Relaxed structures from a DFT study of gaseous SiH2F2; name: difluorosilane

They can include metastable forms and fragments. An ion may have rearranged or come apart. Learned potentials proposed many of the starting structures.

The neutral form of SiH2F2 (2 F, 2 H and 1 Si atoms, singlet), relaxed in ωB97X-D3(BJ):
5
pbc="F F F"
Si 0.049 0.02 -0.016
H 1.09 -0.825 -0.625
H 0.416 1.44 0.118
F -0.289 -0.554 1.429
F -1.266 -0.081 -0.906

The cation of SiH2F2 (2 F, 2 H and 1 Si atoms, charge +1, doublet), relaxed in ωB97X-D3(BJ):
5
pbc="F F F"
Si -0.1 -0.273 -0.022
H 1.061 -0.815 -0.738
H 0.658 1.492 0.065
F -0.243 -0.503 1.494
F -1.376 0.1 -0.798

The anion of SiH2F2 (2 F, 2 H and 1 Si atoms, charge -1, doublet), relaxed in ωB97X-D3(BJ):
5
pbc="F F F"
Si 0.244 0.083 -0.057
H -0.256 -1.328 -0.244
H -0.857 0.95 0.502
F 0.938 -0.242 1.495
F -0.069 0.537 -1.697
